Relaxed surfaces of Ti4NH (P-3m1)

Miller indices refer to the conventional cell with roughly a = 3.0 Å, c = 9.6 Å. A slab's termination, or an adsorbate's site, needn't be the most stable one. Unless it was free, the lattice is the bulk crystal's, which may come from another functional.

A (0001) slab (2 H, 2 N and 8 Ti atoms), relaxed in RPBE:
12
Lattice="3.0079 0 0 0 5.2098 0 0 0 24.3114" pbc="T T F"
H 0 0.018 7.577
Ti 1.504 4.385 8.591
Ti 0 1.707 8.662
Ti 1.504 0.86 10.942
Ti 0 3.481 10.924
N 1.504 2.606 12.145
N 0 5.209 12.166
Ti 0 1.745 13.37
Ti 1.504 4.334 13.387
Ti 1.504 0.898 15.65
Ti 0 3.429 15.72
H 1.504 2.587 16.734

A (0001) slab with CO added as an adsorbate (1 C, 4 H, 4 N, 1 O and 16 Ti atoms), relaxed in RPBE with the first 18 atoms held:
26
Lattice="3.0079 5.2098 0 -3.0079 5.2098 0 0 0 24.3114" pbc="T T F"
H 0 0.018 6.327
H 0 5.228 6.327
Ti -1.504 4.385 7.341
Ti 1.504 4.385 7.341
Ti 0 1.707 7.412
Ti 0 6.917 7.412
Ti 0 3.481 9.674
Ti -1.504 6.07 9.692
Ti 1.504 6.07 9.692
Ti 0 8.69 9.674
N 0 -0.001 10.916
N -1.504 2.606 10.895
N 1.504 2.606 10.895
N 0 5.209 10.916
Ti 0 1.745 12.12
Ti -1.504 4.334 12.137
Ti 1.504 4.334 12.137
Ti 0 6.955 12.12
Ti 1.361 6.028 14.41
Ti -1.531 6.295 14.382
Ti -0.04 3.405 14.544
Ti 0.127 8.735 14.625
H 1.495 7.549 15.42
H 1.522 2.692 15.48
C -1.47 4.609 15.498
O -0.235 5.207 15.686

A (0001) slab with CO added as an adsorbate (1 C, 4 H, 4 N, 1 O and 16 Ti atoms), relaxed in RPBE with the first 18 atoms held:
26
Lattice="3.0079 5.2098 0 -3.0079 5.2098 0 0 0 24.3114" pbc="T T F"
H 0 0.018 6.327
H 0 5.228 6.327
Ti -1.504 4.385 7.341
Ti 1.504 4.385 7.341
Ti 0 1.707 7.412
Ti 0 6.917 7.412
Ti 0 3.481 9.674
Ti -1.504 6.07 9.692
Ti 1.504 6.07 9.692
Ti 0 8.69 9.674
N 0 -0.001 10.916
N -1.504 2.606 10.895
N 1.504 2.606 10.895
N 0 5.209 10.916
Ti 0 1.745 12.12
Ti -1.504 4.334 12.137
Ti 1.504 4.334 12.137
Ti 0 6.955 12.12
Ti 1.493 6.197 14.373
Ti -1.716 6.04 14.511
Ti 0.095 3.527 14.593
Ti -0.07 8.665 14.579
H -1.524 2.652 15.348
H -1.426 7.597 15.462
C 2.863 5.252 15.608
O 1.607 4.687 15.794
